Relaxed point defects in Pt2TeSb3 (Pc)

Each is one defect in a periodic cell, named by the atoms that it adds and removes. Nearby atoms may have rearranged, and its site needn't be the most stable one. Unless it was free, the lattice is the bulk crystal's, which may come from another functional.

One interstitial H atom (HPt12Sb18Te6), relaxed in r2SCAN+rVV10 with the lattice free:
37
Lattice="6.5211 6.5277 0.0052 -0.0707 6.5352 6.5281 6.4687 -6.5382 6.5292" pbc="T T T"
Sb 4.192 4.003 0.916
H 5.189 2.932 1.95
Te 2.432 0.841 2.437
Sb 7.377 4.093 2.44
Pt 3.301 -1.648 3.246
Pt 6.48 1.655 3.287
Pt 3.232 4.91 3.268
Pt 6.472 8.187 3.286
Sb 5.711 -0.795 4.088
Sb 4.062 2.498 4.139
Sb 5.7 5.707 4.062
Sb 7.283 -4.045 5.722
Te 8.898 -0.769 5.676
Sb 7.298 2.471 5.71
Te 2.393 5.73 5.715
Te 8.901 5.757 5.69
Sb 7.259 9.009 5.746
Pt 6.457 -1.615 6.542
Pt 3.225 1.697 6.537
Pt 9.766 1.69 6.509
Pt 6.453 4.886 6.529
Pt 3.196 8.207 6.47
Pt 6.456 11.471 6.528
Sb 5.659 0.843 7.347
Sb 10.564 4.106 7.344
Sb 5.627 7.315 7.337
Sb 12.184 0.832 7.353
Sb 4.056 4.093 7.358
Sb 7.262 -2.451 8.98
Te 8.872 0.817 8.951
Sb 7.252 4.085 8.981
Te 8.85 7.331 8.963
Pt 6.409 1.664 9.806
Pt 9.73 4.866 9.78
Sb 5.63 -0.807 10.606
Sb 4.001 2.466 10.605
Sb 10.535 2.466 10.615
